Relaxed structures from a DFT study of PCl3 adsorbed on Si(100)-(2×1), with one Cl on each dimer atom

They can include metastable forms and reference structures, such as a clean host or a free molecule. Learned potentials proposed many of the starting structures, and made any amorphous part.

A slab (Cl11H16PSi56), relaxed in r2SCAN+rVV10 with the first 32 atoms held:
84
Lattice="10.8715 0 0 0 10.8715 0 0 0 32" pbc="T T F"
H 0.805 0.805 5.004
H 6.24 0.804 5
H 1.913 1.913 5.004
H 7.35 1.914 5
H 3.523 3.523 5.004
H 8.958 3.522 5
H 4.63 4.63 5.004
H 10.068 4.632 5
H 0.804 6.24 5
H 6.241 6.241 5.004
H 7.348 7.348 5.004
H 1.914 7.35 5
H 3.522 8.958 5
H 8.959 8.959 5.004
H 4.632 10.068 5
H 10.066 10.066 5.004
Si 0 0 5.927
Si 5.436 0 5.927
Si 2.718 2.718 5.927
Si 8.154 2.718 5.927
Si 0 5.436 5.927
Si 5.436 5.436 5.927
Si 2.718 8.154 5.927
Si 8.154 8.154 5.927
Si 4.077 1.359 7.286
Si 9.513 1.359 7.286
Si 1.359 4.077 7.286
Si 6.795 4.077 7.286
Si 4.077 6.795 7.286
Si 9.513 6.795 7.286
Si 1.359 9.513 7.286
Si 6.795 9.513 7.286
Si 8.132 0.023 8.643
Si 5.458 2.697 8.643
Si 10.85 2.74 8.643
Si 8.175 5.414 8.643
Si 2.696 5.458 8.643
Si 0.023 8.132 8.642
Si 5.414 8.175 8.643
Si 2.74 10.849 8.642
Si 1.359 1.358 9.921
Si 4.077 4.077 9.923
Si 6.795 6.795 9.923
Si 9.514 9.514 9.921
Si 6.795 1.36 10.077
Si 9.512 4.077 10.077
Si 1.359 6.795 10.077
Si 4.077 9.513 10.077
Si 0 0 11.245
Si 2.718 2.716 11.242
Si 5.436 5.436 11.247
Si 8.156 8.154 11.241
Si 5.436 0.001 11.473
Si 8.153 2.719 11.475
Si -0.001 5.436 11.473
Si 2.718 8.155 11.475
Si 9.578 1.294 12.725
Si 4.01 1.424 12.725
Si 1.423 4.008 12.719
Si 6.728 4.143 12.728
Si 4.142 6.73 12.728
Si 9.448 6.862 12.724
Si 6.864 9.448 12.719
Si 1.293 9.579 12.727
Si 2.214 0.503 13.941
Si 0.503 2.215 13.939
Si 4.93 3.221 13.939
Si 3.216 4.93 13.933
Si 7.652 5.941 13.938
Si 5.942 7.655 13.934
Si 10.368 8.658 13.941
Si 8.657 10.368 13.939
Cl 2.709 0.008 15.876
Cl 0.006 2.712 15.873
Cl 5.421 2.714 15.874
Cl 2.681 5.429 15.859
Cl 8.168 5.447 15.869
Cl 5.443 8.197 15.859
Cl 10.864 8.162 15.876
Cl 8.159 10.867 15.872
P 5.301 5.633 18.256
Cl 3.863 6.93 18.965
Cl 6.954 6.337 19.262
Cl 4.865 3.955 19.367

A slab (Cl11H16PSi56), relaxed in r2SCAN+rVV10 with the first 32 atoms held:
84
Lattice="10.8715 0 0 0 10.8715 0 0 0 32" pbc="T T F"
H 0.805 0.805 5.004
H 6.24 0.804 5
H 1.913 1.913 5.004
H 7.35 1.914 5
H 3.523 3.523 5.004
H 8.958 3.522 5
H 4.63 4.63 5.004
H 10.068 4.632 5
H 0.804 6.24 5
H 6.241 6.241 5.004
H 7.348 7.348 5.004
H 1.914 7.35 5
H 3.522 8.958 5
H 8.959 8.959 5.004
H 4.632 10.068 5
H 10.066 10.066 5.004
Si 0 0 5.927
Si 5.436 0 5.927
Si 2.718 2.718 5.927
Si 8.154 2.718 5.927
Si 0 5.436 5.927
Si 5.436 5.436 5.927
Si 2.718 8.154 5.927
Si 8.154 8.154 5.927
Si 4.077 1.359 7.286
Si 9.513 1.359 7.286
Si 1.359 4.077 7.286
Si 6.795 4.077 7.286
Si 4.077 6.795 7.286
Si 9.513 6.795 7.286
Si 1.359 9.513 7.286
Si 6.795 9.513 7.286
Si 8.132 0.023 8.642
Si 5.458 2.697 8.643
Si 10.85 2.739 8.643
Si 8.175 5.414 8.643
Si 2.696 5.458 8.643
Si 0.023 8.132 8.643
Si 5.414 8.175 8.643
Si 2.74 10.85 8.643
Si 1.359 1.358 9.922
Si 4.077 4.077 9.923
Si 6.795 6.795 9.922
Si 9.514 9.514 9.921
Si 6.795 1.359 10.077
Si 9.512 4.077 10.077
Si 1.36 6.795 10.077
Si 4.077 9.512 10.077
Si 0 0 11.245
Si 2.718 2.716 11.243
Si 5.436 5.437 11.246
Si 8.156 8.155 11.241
Si 5.436 0 11.474
Si 8.154 2.718 11.475
Si -0.001 5.436 11.473
Si 2.718 8.154 11.475
Si 9.578 1.293 12.726
Si 4.01 1.423 12.725
Si 1.423 4.009 12.721
Si 6.728 4.142 12.726
Si 4.142 6.729 12.727
Si 9.447 6.863 12.722
Si 6.863 9.447 12.721
Si 1.293 9.578 12.726
Si 2.214 0.503 13.94
Si 0.503 2.214 13.939
Si 4.93 3.221 13.938
Si 3.217 4.93 13.934
Si 7.653 5.939 13.935
Si 5.941 7.653 13.936
Si 10.368 8.657 13.94
Si 8.657 10.368 13.939
Cl 2.71 0.008 15.875
Cl 0.01 2.709 15.874
Cl 5.423 2.718 15.874
Cl 2.696 5.428 15.863
Cl 8.182 5.436 15.861
Cl 5.44 8.194 15.861
Cl 10.863 8.16 15.875
Cl 8.159 10.864 15.873
P 5.399 5.645 18.274
Cl 3.838 6.739 19.059
Cl 6.993 6.593 19.166
Cl 5.28 3.942 19.424

A slab (Cl11H16PSi56), relaxed in r2SCAN+rVV10 with the first 32 atoms held:
84
Lattice="10.8715 0 0 0 10.8715 0 0 0 32" pbc="T T F"
H 0.805 0.805 5.004
H 6.24 0.804 5
H 1.913 1.913 5.004
H 7.35 1.914 5
H 3.523 3.523 5.004
H 8.958 3.522 5
H 4.63 4.63 5.004
H 10.068 4.632 5
H 0.804 6.24 5
H 6.241 6.241 5.004
H 7.348 7.348 5.004
H 1.914 7.35 5
H 3.522 8.958 5
H 8.959 8.959 5.004
H 4.632 10.068 5
H 10.066 10.066 5.004
Si 0 0 5.927
Si 5.436 0 5.927
Si 2.718 2.718 5.927
Si 8.154 2.718 5.927
Si 0 5.436 5.927
Si 5.436 5.436 5.927
Si 2.718 8.154 5.927
Si 8.154 8.154 5.927
Si 4.077 1.359 7.286
Si 9.513 1.359 7.286
Si 1.359 4.077 7.286
Si 6.795 4.077 7.286
Si 4.077 6.795 7.286
Si 9.513 6.795 7.286
Si 1.359 9.513 7.286
Si 6.795 9.513 7.286
Si 8.132 0.022 8.643
Si 5.457 2.696 8.643
Si 10.85 2.74 8.643
Si 8.176 5.414 8.643
Si 2.696 5.457 8.643
Si 0.022 8.132 8.643
Si 5.415 8.175 8.643
Si 2.74 10.851 8.643
Si 1.36 1.361 9.922
Si 4.077 4.077 9.923
Si 6.796 6.795 9.922
Si 9.513 9.512 9.922
Si 6.795 1.359 10.076
Si 9.514 4.078 10.077
Si 1.359 6.794 10.077
Si 4.077 9.512 10.076
Si 0 0.001 11.242
Si 2.718 2.72 11.247
Si 5.437 5.436 11.243
Si 8.155 8.154 11.246
Si 5.436 0 11.472
Si 8.154 2.719 11.472
Si 0 5.436 11.476
Si 2.718 8.153 11.473
Si 9.577 1.293 12.722
Si 4.012 1.423 12.724
Si 1.424 4.012 12.73
Si 6.73 4.142 12.724
Si 4.143 6.729 12.723
Si 9.447 6.859 12.728
Si 6.858 9.447 12.724
Si 1.293 9.578 12.722
Si 2.216 0.5 13.938
Si 0.504 2.209 13.935
Si 4.935 3.217 13.937
Si 3.227 4.929 13.935
Si 7.646 5.94 13.938
Si 5.937 7.651 13.938
Si 10.365 8.662 13.934
Si 8.653 10.371 13.936
Cl 2.711 0.007 15.873
Cl 0.012 2.691 15.875
Cl 5.43 2.725 15.873
Cl 2.763 5.438 15.878
Cl 8.132 5.45 15.878
Cl 5.442 8.149 15.873
Cl 0.001 8.193 15.875
Cl 8.16 10.866 15.871
P 0.144 5.518 18.258
Cl 1.432 6.965 18.961
Cl 0.857 3.869 19.259
Cl 9.333 5.942 19.363
